Relaxed point defects in Mg2GeO4 (Pnma)

Each is one defect in a periodic cell, named by the atoms that it adds and removes. Nearby atoms may have rearranged, and its site needn't be the most stable one. Unless it was free, the lattice is the bulk crystal's, which may come from another functional.

V in place of one Mg atom (Ge16Mg31O64V, charge +2, atomic moments summing to 1 μB), relaxed in r2SCAN:
112
Lattice="0 -6.0233 -9.8262 0 6.0233 -9.8262 10.2929 -6.0233 0" pbc="T T T"
Ge 0.986 -1.485 -17.489
Mg 5.157 -3.004 -17.184
Ge 9.333 -4.53 -16.855
O 6.103 -1.494 -16.172
O 8.615 -5.934 -16.058
O 8.602 -3.13 -16.066
O 0.644 1.505 -16.065
O 5.776 -4.513 -15.87
O 3.441 -3.119 -15.9
O 3.428 0.122 -15.922
O 0.95 -1.486 -15.762
Ge 4.171 -4.509 -15.049
Mg 2.861 -1.496 -14.77
Mg 7.438 -4.519 -14.689
Mg 0.001 -3.001 -14.737
Mg 0.002 0.003 -14.715
Ge 6.137 -1.498 -14.425
O 9.349 -4.508 -13.732
O 6.86 -6.143 -13.578
O 6.858 -2.895 -13.578
O 4.53 -1.503 -13.609
O 9.666 -7.53 -13.407
O 1.672 -2.92 -13.416
O 1.705 -0.121 -13.448
O 4.216 -4.517 -13.299
Ge 0.981 -1.501 -12.589
Mg 7.978 -7.515 -12.255
Mg 5.165 -6.024 -12.284
Mg 2.371 -4.502 -12.322
Mg 5.153 -3.012 -12.281
Mg 7.961 -1.57 -12.269
Mg 5.141 -0.007 -12.287
Mg 2.324 1.494 -12.321
Ge 9.322 -4.525 -11.981
O 6.103 -7.538 -11.259
O 6.111 -1.501 -11.266
O 0.64 1.522 -11.16
O 8.613 -9.193 -11.088
O 8.608 -5.909 -11.12
O 0.624 -4.619 -11.071
O 8.62 -3.122 -11.125
O 8.741 0.049 -11.061
O 3.44 -5.919 -10.97
O 5.777 -4.52 -10.951
O 3.435 -3.143 -10.987
O 3.448 0.101 -10.99
O 5.775 1.5 -10.961
O 3.439 2.877 -10.995
O 0.94 -1.516 -10.84
O 0.888 4.629 -10.82
Ge 4.177 -4.521 -10.13
Ge 4.166 1.487 -10.138
Mg 2.928 -7.577 -9.896
Mg 2.84 -1.51 -9.863
Mg 0.002 2.98 -9.85
Mg 10.289 -8.979 -9.796
V 0.005 -6.014 -9.821
Mg 7.46 -4.51 -9.786
Mg 0.007 0.011 -9.824
Mg 7.383 1.542 -9.755
Ge 6.141 -7.51 -9.51
Ge 6.122 -1.503 -9.517
O 9.403 -10.633 -8.827
O 9.362 -4.489 -8.808
O 6.866 -8.903 -8.657
O 4.531 -7.521 -8.689
O 6.857 -6.123 -8.657
O 6.861 -2.881 -8.661
O 4.521 -1.501 -8.696
O 6.858 -0.106 -8.674
O 1.54 -6.032 -8.575
O 9.676 -1.396 -8.578
O 1.703 3.204 -8.565
O 9.661 -7.523 -8.486
O 1.678 -2.88 -8.524
O 1.693 -0.094 -8.528
O 4.187 -4.517 -8.381
O 4.2 1.521 -8.39
Ge 0.979 -1.477 -7.666
Mg 5.157 -6.013 -7.363
Mg 2.337 -4.429 -7.377
Mg 5.151 -3.009 -7.366
Mg 5.133 0.004 -7.363
Mg 2.326 1.51 -7.394
Mg 7.977 -7.5 -7.326
Mg 7.927 -1.505 -7.325
Ge 9.319 -4.503 -7.059
O 6.083 -1.501 -6.347
O 8.596 -5.884 -6.199
O 8.627 -3.085 -6.232
O 0.635 1.528 -6.244
O 3.442 -3.123 -6.068
O 3.441 0.125 -6.069
O 5.769 -4.517 -6.04
O 0.952 -1.497 -5.915
Ge 4.163 -4.522 -5.224
Mg 2.864 -1.498 -4.957
Mg 7.439 -4.523 -4.878
Mg 0.001 -3.001 -4.911
Mg 0.01 0.017 -4.934
Ge 6.13 -1.509 -4.598
O 9.351 -4.522 -3.888
O 4.525 -1.506 -3.776
O 6.871 -6.142 -3.727
O 6.861 -2.9 -3.748
O 9.655 -7.506 -3.581
O 1.699 -2.874 -3.581
O 1.685 -0.071 -3.59
O 4.198 -4.524 -3.477
Ge 0.967 -1.474 -2.792
Mg 5.151 -3.017 -2.465
Ge 9.314 -4.514 -2.16

V in place of one Mg atom (Ge16Mg31O64V, charge +3), loosely relaxed in HSE06:
112
Lattice="0 -6.0233 -9.8262 0 6.0233 -9.8262 10.2929 -6.0233 0" pbc="T T T"
Ge 0.978 -1.527 -17.457
Mg 5.148 -3.012 -17.206
Ge 9.254 -4.518 -16.918
O 6.076 -1.487 -16.188
O 0.731 1.504 -16.144
O 8.672 -5.913 -16.04
O 8.674 -3.123 -16.04
O 3.266 0.242 -15.968
O 5.783 -4.518 -15.873
O 3.454 -3.132 -15.897
O 0.943 -1.489 -15.732
Ge 4.183 -4.517 -15.051
Mg 10.238 -6.082 -14.653
Mg 7.426 -4.518 -14.658
Mg 10.238 -2.954 -14.653
Mg 2.799 -1.589 -14.722
Ge 6.118 -1.5 -14.442
O 9.356 -4.518 -13.722
O 4.506 -1.474 -13.653
O 6.835 -6.152 -13.594
O 6.834 -2.883 -13.594
O 9.664 -7.563 -13.373
O 1.69 -2.904 -13.434
O 1.676 -0.137 -13.425
O 4.195 -4.518 -13.304
Ge 0.976 -1.53 -12.568
Mg 7.957 -7.521 -12.257
Mg 5.13 -6.027 -12.289
Mg 2.28 -4.518 -12.321
Mg 5.129 -3.009 -12.289
Mg 7.957 -1.514 -12.257
Mg 5.163 0.003 -12.301
Mg 2.3 1.505 -12.321
Ge 9.329 -4.518 -11.965
O 6.076 -7.524 -11.273
O 6.076 -1.512 -11.273
O 0.565 -4.518 -11.167
O 0.637 1.505 -11.151
O 8.541 -9.161 -11.149
O 8.611 -5.91 -11.132
O 8.611 -3.125 -11.132
O 8.541 0.125 -11.15
O 3.4 -5.909 -10.961
O 3.4 -3.125 -10.96
O 3.458 0.14 -11.026
O 5.773 1.506 -10.981
O 3.458 2.873 -11.026
O 5.73 -4.518 -10.913
O 0.97 -1.546 -10.813
O 0.969 4.557 -10.813
Ge 4.186 1.506 -10.162
Ge 4.121 -4.517 -10.146
Mg 10.164 -9.024 -9.917
Mg 2.91 -7.613 -9.95
Mg 2.91 -1.421 -9.949
Mg 10.163 -0.013 -9.917
Mg 7.472 -4.518 -9.812
Mg 0.018 -0.005 -9.845
Mg 7.415 1.506 -9.822
Mg 0.018 3.015 -9.845
Ge 6.137 -7.527 -9.532
Ge 6.137 -1.509 -9.532
O 9.369 -10.542 -8.814
O 9.397 -4.518 -8.813
O 6.861 -8.907 -8.676
O 4.528 -7.508 -8.72
O 6.853 -6.134 -8.686
O 6.853 -2.902 -8.686
O 4.529 -1.526 -8.72
O 6.862 -0.129 -8.677
O 9.73 -7.603 -8.5
O 9.732 -1.432 -8.499
O 1.772 -0.216 -8.532
O 1.773 3.227 -8.532
O 4.059 -4.518 -8.364
O 4.199 1.505 -8.417
O 1.741 -5.942 -8.249
O 1.738 -3.096 -8.249
Ge 0.976 -1.485 -7.632
Mg 5.189 -6.026 -7.428
Mg 5.19 -3.009 -7.428
Mg 5.148 0 -7.38
Mg 2.352 1.505 -7.392
Mg 7.972 -7.516 -7.348
V 2.236 -4.518 -7.303
Mg 7.973 -1.52 -7.348
Ge 9.328 -4.518 -7.07
O 6.077 -1.524 -6.362
O 0.642 1.505 -6.271
O 8.608 -5.912 -6.243
O 8.609 -3.123 -6.243
O 5.702 -4.517 -6.081
O 3.265 -3.254 -6.142
O 3.454 0.121 -6.071
O 0.943 -1.524 -5.906
Ge 4.161 -4.518 -5.214
Mg 10.282 -6.006 -4.901
Mg 7.456 -4.518 -4.896
Mg 10.282 -3.03 -4.901
Mg 2.799 -1.422 -4.896
Ge 6.119 -1.512 -4.616
O 9.326 -4.518 -3.916
O 6.828 -6.127 -3.789
O 6.828 -2.909 -3.789
O 4.506 -1.538 -3.828
O 1.676 -2.877 -3.6
O 1.69 -0.11 -3.607
O 9.664 -7.496 -3.547
O 4.177 -4.518 -3.5
Ge 0.976 -1.484 -2.742
Mg 5.163 -3.015 -2.475
Ge 9.26 -4.518 -2.18

V in place of one Mg atom (Ge16Mg31O64V, charge +2, atomic moments summing to 0.9 μB), loosely relaxed in HSE06:
112
Lattice="0 -6.0233 -9.8262 0 6.0233 -9.8262 10.2929 -6.0233 0" pbc="T T T"
Ge 0.972 -1.515 -17.461
Mg 5.146 -3.015 -17.2
Ge 9.292 -4.52 -16.898
O 6.081 -1.496 -16.181
O 0.686 1.502 -16.129
O 8.641 -5.909 -16.034
O 8.643 -3.13 -16.034
O 3.327 0.198 -15.966
O 5.773 -4.52 -15.868
O 3.449 -3.134 -15.896
O 0.941 -1.502 -15.731
Ge 4.174 -4.52 -15.049
Mg 10.262 -6.058 -14.684
Mg 7.439 -4.52 -14.677
Mg 10.262 -2.983 -14.684
Mg 2.811 -1.556 -14.743
Ge 6.123 -1.505 -14.436
O 9.354 -4.52 -13.717
O 6.835 -6.15 -13.587
O 6.835 -2.891 -13.588
O 4.513 -1.483 -13.642
O 9.669 -7.548 -13.379
O 1.692 -2.9 -13.43
O 1.686 -0.134 -13.423
O 4.193 -4.52 -13.302
Ge 0.978 -1.523 -12.57
Mg 5.134 -6.029 -12.288
Mg 2.287 -4.52 -12.323
Mg 5.134 -3.011 -12.288
Mg 5.156 0.001 -12.295
Mg 2.303 1.503 -12.314
Mg 7.969 -7.527 -12.247
Mg 7.969 -1.512 -12.248
Ge 9.324 -4.52 -11.966
O 6.081 -7.527 -11.267
O 6.081 -1.513 -11.267
O 0.589 -4.52 -11.153
O 8.567 -9.16 -11.134
O 8.606 -5.909 -11.127
O 8.606 -3.13 -11.126
O 8.567 0.12 -11.134
O 0.63 1.503 -11.146
O 3.416 -5.911 -10.967
O 3.416 -3.128 -10.967
O 3.457 0.13 -11.007
O 5.774 1.503 -10.97
O 3.457 2.877 -11.007
O 5.742 -4.52 -10.926
O 0.967 -1.539 -10.816
O 0.967 4.545 -10.816
Ge 4.136 -4.52 -10.151
Ge 4.183 1.503 -10.151
Mg 10.214 -9.035 -9.871
Mg 2.886 -7.593 -9.916
Mg 2.887 -1.446 -9.916
Mg 10.213 -0.006 -9.872
Mg 7.466 -4.52 -9.802
Mg 0.009 -0.008 -9.834
Mg 7.432 1.503 -9.802
Mg 0.009 3.014 -9.833
Ge 6.13 -7.527 -9.524
Ge 6.13 -1.513 -9.525
O 9.35 -10.544 -8.806
O 9.378 -4.52 -8.805
O 6.85 -8.909 -8.672
O 4.524 -7.515 -8.71
O 6.842 -6.135 -8.677
O 6.842 -2.905 -8.677
O 4.525 -1.524 -8.71
O 6.851 -0.132 -8.672
O 9.708 -7.577 -8.494
O 9.709 -1.463 -8.494
O 1.743 -0.195 -8.521
O 1.744 3.201 -8.521
O 4.085 -4.52 -8.377
O 4.196 1.503 -8.407
O 1.722 -6.01 -8.323
O 1.721 -3.032 -8.324
Ge 0.971 -1.502 -7.635
Mg 5.169 -6.029 -7.4
V 2.269 -4.521 -7.361
Mg 5.169 -3.01 -7.399
Mg 5.146 -0.002 -7.374
Mg 2.332 1.503 -7.397
Mg 7.976 -7.528 -7.337
Mg 7.976 -1.512 -7.337
Ge 9.319 -4.52 -7.062
O 6.082 -1.52 -6.355
O 0.631 1.503 -6.259
O 8.599 -5.91 -6.228
O 8.6 -3.129 -6.228
O 5.718 -4.52 -6.061
O 3.326 -3.214 -6.14
O 3.449 0.118 -6.069
O 0.941 -1.516 -5.905
Ge 4.15 -4.519 -5.221
Mg 10.283 -6.015 -4.898
Mg 7.45 -4.521 -4.884
Mg 10.283 -3.025 -4.898
Mg 2.811 -1.46 -4.917
Ge 6.123 -1.512 -4.61
O 9.333 -4.52 -3.899
O 6.835 -6.138 -3.773
O 6.835 -2.903 -3.773
O 4.513 -1.533 -3.816
O 9.669 -7.516 -3.553
O 1.686 -2.884 -3.597
O 1.692 -0.118 -3.604
O 4.179 -4.52 -3.497
Ge 0.979 -1.495 -2.744
Mg 5.157 -3.017 -2.469
Ge 9.284 -4.519 -2.16

V in place of one Mg atom (Ge16Mg31O64V, charge +1, atomic moments summing to 1.9 μB), loosely relaxed in HSE06:
112
Lattice="0 -6.0233 -9.8262 0 6.0233 -9.8262 10.2929 -6.0233 0" pbc="T T T"
Ge 0.97 -1.504 -17.5
Mg 5.143 -3.015 -17.197
Ge 9.313 -4.519 -16.891
O 6.086 -1.505 -16.17
O 0.67 1.503 -16.099
O 8.626 -5.906 -16.039
O 8.629 -3.13 -16.04
O 5.773 -4.521 -15.866
O 3.45 -3.134 -15.892
O 3.386 0.143 -15.921
O 0.941 -1.502 -15.759
Ge 4.173 -4.521 -15.052
Mg 2.816 -1.539 -14.759
Mg 10.278 -6.042 -14.713
Mg 7.452 -4.522 -14.693
Mg 10.276 -2.996 -14.712
Ge 6.122 -1.51 -14.424
O 9.351 -4.519 -13.716
O 6.837 -6.146 -13.585
O 6.838 -2.897 -13.585
O 4.515 -1.496 -13.626
O 9.666 -7.538 -13.398
O 1.693 -2.895 -13.437
O 1.688 -0.124 -13.432
O 4.196 -4.521 -13.305
Ge 0.974 -1.514 -12.586
Mg 5.136 -6.029 -12.283
Mg 2.294 -4.52 -12.326
Mg 5.137 -3.013 -12.283
Mg 5.148 -0.003 -12.282
Mg 2.302 1.504 -12.311
Mg 7.975 -7.531 -12.243
Mg 7.976 -1.506 -12.243
Ge 9.316 -4.518 -11.968
O 6.083 -7.528 -11.258
O 6.083 -1.512 -11.258
O 0.61 -4.52 -11.159
O 0.622 1.505 -11.152
O 8.586 -9.155 -11.128
O 8.594 -5.905 -11.13
O 8.594 -3.131 -11.129
O 8.587 0.117 -11.127
O 3.428 -5.913 -10.972
O 3.428 -3.128 -10.971
O 3.451 0.119 -10.987
O 5.771 1.502 -10.958
O 3.45 2.887 -10.987
O 5.747 -4.52 -10.93
O 0.95 -1.518 -10.839
O 0.951 4.526 -10.839
Ge 4.14 -4.52 -10.147
Ge 4.173 1.503 -10.145
Mg 2.846 -7.562 -9.879
Mg 2.844 -1.479 -9.877
Mg 10.271 -9.04 -9.836
Mg 10.29 -6.027 -9.829
Mg 7.461 -4.521 -9.797
Mg 10.291 -3.01 -9.828
Mg 10.271 0.002 -9.838
Mg 7.449 1.503 -9.795
Ge 6.121 -7.53 -9.515
Ge 6.121 -1.513 -9.514
O 9.34 -10.543 -8.802
O 9.356 -4.518 -8.801
O 6.84 -8.915 -8.67
O 4.517 -7.517 -8.7
O 6.833 -6.136 -8.673
O 6.833 -2.906 -8.673
O 4.518 -1.524 -8.699
O 6.84 -0.127 -8.671
O 9.671 -7.537 -8.498
O 1.676 -6.07 -8.459
O 1.664 -2.966 -8.463
O 9.676 -1.496 -8.497
O 1.714 -0.154 -8.524
O 1.716 3.161 -8.524
O 4.128 -4.521 -8.377
O 4.196 1.502 -8.4
Ge 0.965 -1.511 -7.674
Mg 5.169 -6.033 -7.379
Mg 5.17 -3.01 -7.378
Mg 5.143 -0.003 -7.371
Mg 2.317 1.503 -7.403
Mg 7.978 -7.529 -7.336
V 2.334 -4.521 -7.337
Mg 7.979 -1.508 -7.337
Ge 9.312 -4.519 -7.057
O 6.087 -1.514 -6.344
O 0.623 1.504 -6.252
O 8.591 -5.907 -6.22
O 8.593 -3.129 -6.22
O 3.384 -3.171 -6.101
O 3.451 0.115 -6.067
O 5.743 -4.521 -6.046
O 0.941 -1.513 -5.933
Ge 4.162 -4.524 -5.218
Mg 10.286 -6.02 -4.91
Mg 7.461 -4.521 -4.878
Mg 10.286 -3.017 -4.91
Mg 2.816 -1.48 -4.934
Ge 6.122 -1.51 -4.599
O 9.341 -4.519 -3.89
O 6.834 -6.139 -3.764
O 6.834 -2.904 -3.763
O 4.514 -1.524 -3.801
O 9.666 -7.523 -3.571
O 1.688 -2.892 -3.607
O 1.694 -0.121 -3.612
O 4.188 -4.521 -3.486
Ge 0.975 -1.502 -2.76
Mg 5.149 -3.016 -2.456
Ge 9.302 -4.518 -2.146

V in place of one Mg atom (Ge16Mg31O64V, atomic moments summing to 2.7 μB), loosely relaxed in HSE06:
112
Lattice="0 -6.0233 -9.8262 0 6.0233 -9.8262 10.2929 -6.0233 0" pbc="T T T"
Ge 0.963 -1.524 -17.511
Mg 5.14 -3.014 -17.195
Ge 9.298 -4.519 -16.879
O 6.091 -1.513 -16.167
O 0.595 1.503 -16.05
O 8.584 -5.91 -16.041
O 8.584 -3.129 -16.04
O 5.763 -4.52 -15.866
O 3.444 -3.132 -15.892
O 3.47 0.101 -15.88
O 0.938 -1.508 -15.765
Ge 4.164 -4.52 -15.052
Mg 2.827 -1.517 -14.768
Mg 10.276 -6.029 -14.736
Mg 7.451 -4.521 -14.705
Mg 10.276 -3.011 -14.736
Ge 6.118 -1.51 -14.422
O 9.336 -4.52 -13.71
O 6.837 -6.144 -13.584
O 6.837 -2.898 -13.584
O 4.517 -1.51 -13.609
O 9.66 -7.535 -13.408
O 1.69 -2.894 -13.435
O 1.687 -0.12 -13.438
O 4.193 -4.52 -13.308
Ge 0.967 -1.506 -12.596
Mg 5.143 -6.025 -12.282
Mg 2.302 -4.52 -12.317
Mg 5.143 -3.015 -12.283
Mg 5.142 -0.004 -12.28
Mg 2.303 1.503 -12.316
Mg 7.974 -7.531 -12.245
Mg 7.974 -1.508 -12.245
Ge 9.308 -4.52 -11.966
O 6.087 -7.531 -11.255
O 6.087 -1.509 -11.255
O 0.616 -4.52 -11.154
O 0.616 1.503 -11.155
O 8.589 -9.155 -11.129
O 8.589 -5.908 -11.127
O 8.589 -3.131 -11.127
O 8.589 0.116 -11.128
O 3.443 -5.907 -10.975
O 5.769 -4.52 -10.963
O 3.444 -3.132 -10.975
O 3.445 0.116 -10.979
O 5.765 1.503 -10.952
O 3.445 2.891 -10.979
O 0.937 -1.505 -10.853
O 0.937 4.511 -10.853
Ge 4.172 -4.52 -10.147
Ge 4.165 1.503 -10.139
Mg 2.826 -7.541 -9.86
Mg 2.826 -1.498 -9.861
Mg 10.282 -9.035 -9.825
Mg 10.284 -6.025 -9.824
Mg 7.452 -4.52 -9.792
Mg 10.284 -3.016 -9.825
Mg 10.282 -0.006 -9.825
Mg 7.453 1.503 -9.788
Ge 6.119 -7.534 -9.511
Ge 6.119 -1.506 -9.511
O 9.338 -10.544 -8.798
O 9.34 -4.52 -8.799
O 6.835 -8.923 -8.672
O 4.517 -7.527 -8.697
O 6.844 -6.149 -8.674
O 6.844 -2.892 -8.674
O 4.517 -1.512 -8.697
O 6.835 -0.118 -8.671
O 9.655 -7.524 -8.495
O 1.677 -6.164 -8.538
O 1.676 -2.877 -8.539
O 9.656 -1.516 -8.496
O 1.691 -0.114 -8.525
O 1.69 3.118 -8.525
O 4.258 -4.52 -8.401
O 4.195 1.503 -8.395
Ge 0.963 -1.494 -7.685
Mg 5.168 -6.029 -7.366
V 2.359 -4.52 -7.382
Mg 5.168 -3.011 -7.366
Mg 5.14 -0.003 -7.369
Mg 2.307 1.503 -7.401
Mg 7.974 -7.532 -7.334
Mg 7.975 -1.507 -7.334
Ge 9.308 -4.52 -7.055
O 6.092 -1.504 -6.34
O 8.589 -5.907 -6.214
O 8.59 -3.132 -6.214
O 0.617 1.503 -6.242
O 3.47 -3.116 -6.054
O 3.444 0.116 -6.066
O 5.773 -4.52 -6.036
O 0.938 -1.508 -5.939
Ge 4.18 -4.519 -5.216
Mg 10.285 -6.026 -4.913
Mg 7.457 -4.521 -4.873
Mg 10.286 -3.014 -4.914
Mg 2.827 -1.499 -4.941
Ge 6.117 -1.508 -4.596
O 9.343 -4.52 -3.886
O 6.836 -6.144 -3.757
O 6.835 -2.898 -3.757
O 4.517 -1.507 -3.782
O 9.66 -7.529 -3.582
O 1.687 -2.897 -3.612
O 1.69 -0.124 -3.609
O 4.193 -4.52 -3.475
Ge 0.967 -1.511 -2.77
Mg 5.141 -3.013 -2.454
Ge 9.309 -4.52 -2.141

Ti in place of one Mg atom (Ge16Mg31O64Ti, atomic moments summing to 1.6 μB), loosely relaxed in r2SCAN:
112
Lattice="0 -6.0233 -9.8262 0 6.0233 -9.8262 10.2929 -6.0233 0" pbc="T T T"
Ge 0.975 -1.548 -17.499
Mg 5.148 -3.013 -17.199
Ge 9.296 -4.519 -16.882
O 6.097 -1.51 -16.182
O 0.611 1.503 -16.051
O 8.587 -5.918 -16.034
O 8.589 -3.12 -16.033
O 5.776 -4.52 -15.873
O 3.445 -3.128 -15.906
O 3.452 0.088 -15.905
O 0.935 -1.517 -15.746
Ge 4.167 -4.52 -15.055
Mg 2.825 -1.533 -14.763
Mg 10.272 -6.037 -14.729
Mg 7.451 -4.52 -14.699
Mg 10.272 -3.004 -14.727
Ge 6.127 -1.508 -14.431
O 9.342 -4.521 -13.723
O 6.846 -6.139 -13.579
O 6.845 -2.902 -13.579
O 4.516 -1.506 -13.616
O 9.659 -7.536 -13.405
O 1.694 -2.907 -13.442
O 1.695 -0.121 -13.445
O 4.201 -4.52 -13.303
Ge 0.977 -1.512 -12.59
Mg 5.148 -6.027 -12.289
Mg 2.308 -4.52 -12.318
Mg 5.148 -3.014 -12.289
Mg 5.147 -0.001 -12.292
Mg 2.31 1.503 -12.326
Mg 7.975 -7.531 -12.246
Mg 7.976 -1.509 -12.246
Ge 9.311 -4.52 -11.972
O 6.089 -7.534 -11.272
O 6.089 -1.506 -11.272
O 0.63 1.503 -11.158
O 8.591 -9.149 -11.12
O 8.594 -5.915 -11.12
O 0.624 -4.52 -11.144
O 8.595 -3.125 -11.121
O 8.59 0.109 -11.119
O 3.442 -5.919 -10.993
O 5.78 -4.521 -10.972
O 3.444 -3.12 -10.993
O 3.448 0.113 -10.999
O 5.778 1.502 -10.968
O 3.45 2.894 -10.998
O 0.947 -1.512 -10.839
O 0.946 4.519 -10.839
Ge 4.169 -4.52 -10.155
Ge 4.171 1.503 -10.146
Mg 2.844 -7.556 -9.875
Mg 2.845 -1.484 -9.875
Mg 10.273 -9.03 -9.828
Mg 7.461 -4.521 -9.799
Mg 0.001 0.002 -9.834
Mg 10.272 -0.009 -9.827
Mg 7.455 1.503 -9.796
Mg 0 3.004 -9.835
Ge 6.13 -7.534 -9.521
Ge 6.13 -1.507 -9.52
O 9.348 -10.543 -8.807
O 9.352 -4.52 -8.812
O 6.849 -8.926 -8.668
O 4.521 -7.528 -8.7
O 6.855 -6.141 -8.671
O 6.853 -2.9 -8.67
O 4.521 -1.509 -8.7
O 6.851 -0.115 -8.669
O 9.669 -7.527 -8.502
O 1.706 -6.167 -8.502
O 1.706 -2.874 -8.503
O 9.668 -1.512 -8.503
O 1.707 -0.101 -8.546
O 1.706 3.106 -8.546
O 4.25 -4.52 -8.393
O 4.207 1.503 -8.394
Ge 0.976 -1.47 -7.672
Mg 5.182 -6.033 -7.375
Ti 2.33 -4.52 -7.424
Mg 5.181 -3.006 -7.375
Mg 5.148 -0.002 -7.373
Mg 2.324 1.503 -7.404
Mg 7.98 -7.53 -7.339
Mg 7.979 -1.509 -7.338
Ge 9.314 -4.52 -7.061
O 6.096 -1.505 -6.356
O 8.59 -5.912 -6.212
O 8.592 -3.127 -6.213
O 0.631 1.503 -6.243
O 3.453 -3.104 -6.079
O 3.443 0.112 -6.08
O 5.771 -4.52 -6.045
O 0.935 -1.501 -5.919
Ge 4.161 -4.52 -5.239
Mg 10.286 -6.022 -4.908
Mg 7.46 -4.52 -4.876
Mg 10.286 -3.02 -4.907
Mg 2.825 -1.484 -4.937
Ge 6.127 -1.508 -4.604
O 9.345 -4.521 -3.896
O 6.845 -6.136 -3.756
O 6.844 -2.905 -3.756
O 4.516 -1.509 -3.79
O 9.659 -7.527 -3.579
O 1.693 -2.897 -3.617
O 1.696 -0.111 -3.617
O 4.195 -4.52 -3.493
Ge 0.977 -1.505 -2.764
Mg 5.146 -3.016 -2.466
Ge 9.311 -4.52 -2.144

Ti in place of one Mg atom (Ge16Mg31O64Ti, charge +1, atomic moments summing to 0.9 μB), loosely relaxed in r2SCAN:
112
Lattice="0 -6.0233 -9.8262 0 6.0233 -9.8262 10.2929 -6.0233 0" pbc="T T T"
Ge 0.962 -1.536 -17.486
Mg 5.147 -3.014 -17.199
Ge 9.274 -4.52 -16.897
O 6.092 -1.505 -16.183
O 0.619 1.503 -16.095
O 8.596 -5.915 -16.033
O 8.598 -3.124 -16.033
O 5.774 -4.52 -15.871
O 3.446 -3.129 -15.903
O 3.424 0.136 -15.933
O 0.94 -1.51 -15.743
Ge 4.168 -4.521 -15.05
Mg 2.827 -1.53 -14.763
Mg 10.268 -6.045 -14.719
Mg 7.443 -4.52 -14.69
Mg 10.267 -2.997 -14.718
Ge 6.129 -1.507 -14.433
O 9.348 -4.521 -13.729
O 6.846 -6.143 -13.58
O 6.845 -2.897 -13.581
O 4.517 -1.495 -13.626
O 9.666 -7.54 -13.4
O 1.699 -2.903 -13.439
O 1.696 -0.123 -13.445
O 4.197 -4.521 -13.299
Ge 0.981 -1.513 -12.585
Mg 5.144 -6.029 -12.29
Mg 2.301 -4.521 -12.319
Mg 5.144 -3.012 -12.291
Mg 5.154 -0.003 -12.289
Mg 2.308 1.503 -12.324
Mg 7.978 -7.531 -12.248
Mg 7.978 -1.509 -12.248
Ge 9.317 -4.52 -11.978
O 6.088 -7.53 -11.272
O 6.088 -1.511 -11.272
O 0.632 1.503 -11.158
O 8.585 -9.153 -11.126
O 8.598 -5.912 -11.127
O 0.616 -4.521 -11.146
O 8.599 -3.128 -11.127
O 8.583 0.113 -11.125
O 3.436 -5.914 -10.978
O 5.775 -4.521 -10.961
O 3.437 -3.125 -10.978
O 3.45 0.119 -11.001
O 5.778 1.503 -10.969
O 3.452 2.889 -11.001
O 0.957 -1.519 -10.83
O 0.957 4.527 -10.83
Ge 4.171 -4.52 -10.154
Ge 4.176 1.503 -10.145
Mg 2.859 -7.565 -9.885
Mg 2.859 -1.474 -9.885
Mg 10.257 -9.031 -9.845
Mg 7.466 -4.52 -9.802
Mg 0.003 -0.001 -9.839
Mg 10.256 -0.009 -9.845
Mg 7.447 1.503 -9.802
Mg 0.003 3.007 -9.838
Ge 6.129 -7.532 -9.524
Ge 6.13 -1.508 -9.524
O 9.344 -10.543 -8.815
O 9.363 -4.52 -8.813
O 6.849 -8.922 -8.669
O 4.523 -7.522 -8.7
O 6.855 -6.14 -8.674
O 6.854 -2.9 -8.673
O 4.523 -1.516 -8.7
O 6.85 -0.118 -8.67
O 9.674 -7.541 -8.505
O 1.704 -6.119 -8.451
O 1.702 -2.921 -8.451
O 9.674 -1.498 -8.505
O 1.718 -0.136 -8.537
O 1.717 3.142 -8.536
O 4.206 -4.52 -8.391
O 4.201 1.504 -8.395
Ge 0.962 -1.48 -7.66
Mg 5.186 -6.029 -7.384
Ti 2.307 -4.52 -7.402
Mg 5.185 -3.01 -7.383
Mg 5.147 -0.001 -7.373
Mg 2.323 1.503 -7.405
Mg 7.977 -7.526 -7.338
Mg 7.978 -1.513 -7.338
Ge 9.316 -4.52 -7.064
O 6.093 -1.51 -6.357
O 8.597 -5.913 -6.216
O 8.599 -3.126 -6.216
O 0.633 1.503 -6.249
O 5.772 -4.52 -6.051
O 3.425 -3.152 -6.107
O 3.444 0.113 -6.077
O 0.94 -1.508 -5.917
Ge 4.182 -4.52 -5.22
Mg 10.291 -6.019 -4.904
Mg 7.465 -4.52 -4.875
Mg 10.291 -3.022 -4.904
Mg 2.827 -1.486 -4.937
Ge 6.13 -1.509 -4.607
O 9.347 -4.521 -3.898
O 6.847 -6.137 -3.76
O 6.846 -2.903 -3.76
O 4.517 -1.521 -3.8
O 9.665 -7.524 -3.574
O 1.694 -2.895 -3.618
O 1.701 -0.116 -3.613
O 4.195 -4.52 -3.482
Ge 0.981 -1.504 -2.758
Mg 5.154 -3.015 -2.463
Ge 9.305 -4.521 -2.151
